Relaxed point defects in HfC (Fm-3m)

Each is one defect in a periodic cell, named by the atoms that it adds and removes. Nearby atoms may have rearranged, and its site needn't be the most stable one. Unless it was free, the lattice is the bulk crystal's, which may come from another functional.

Sc in place of one Hf atom (C27Hf26Sc), relaxed in r2SCAN:
54
Lattice="6.9609 0 -6.9609 -6.9609 -6.9609 0 0 6.9609 -6.9609" pbc="T T T"
Hf -2.31 0.003 -11.606
C 0.004 0.003 -11.576
Hf 0.005 2.317 -11.606
C 2.325 2.323 -11.6
Hf 2.324 4.644 -11.6
C 4.645 4.643 -11.6
Hf -2.315 -2.317 -9.279
C 0.005 -2.318 -9.28
Hf -4.642 0.003 -9.274
C -2.316 0.003 -9.28
Hf 0.005 0.003 -9.281
C 2.325 0.003 -9.28
Hf -2.315 2.322 -9.279
C 0.005 2.323 -9.28
Hf 2.324 2.322 -9.279
C 4.645 2.323 -9.279
Hf 0.005 4.649 -9.274
C 2.325 4.643 -9.279
Hf -2.31 -4.644 -6.959
C 0.004 -4.614 -6.959
Hf -4.642 -2.312 -6.959
C -2.316 -2.318 -6.959
Hf 0.005 -2.319 -6.959
C 2.325 -2.318 -6.959
Sc -6.956 0.003 -6.959
C -4.613 0.003 -6.959
Hf -2.317 0.003 -6.959
C 0.005 0.003 -6.959
Hf 2.327 0.003 -6.959
C 4.622 0.002 -6.959
Hf -4.642 2.317 -6.959
C -2.316 2.323 -6.959
Hf 0.005 2.324 -6.959
C 2.325 2.323 -6.959
Hf -2.31 4.649 -6.959
C 0.004 4.62 -6.959
Hf -4.636 -4.639 -4.639
C -2.315 -4.638 -4.639
Hf -6.956 -2.312 -4.645
C -4.636 -2.318 -4.639
Hf -2.315 -2.317 -4.64
C 0.005 -2.318 -4.639
Hf -4.642 0.003 -4.645
C -2.316 0.003 -4.639
Hf 0.005 0.003 -4.637
C 2.325 0.003 -4.639
Hf -2.315 2.322 -4.64
C 0.005 2.323 -4.639
Hf -6.956 -4.644 -2.313
C -4.636 -4.638 -2.318
Hf -4.637 -2.317 -2.318
C -2.315 -2.317 -2.318
Hf -2.31 0.003 -2.313
C 0.004 0.003 -2.342
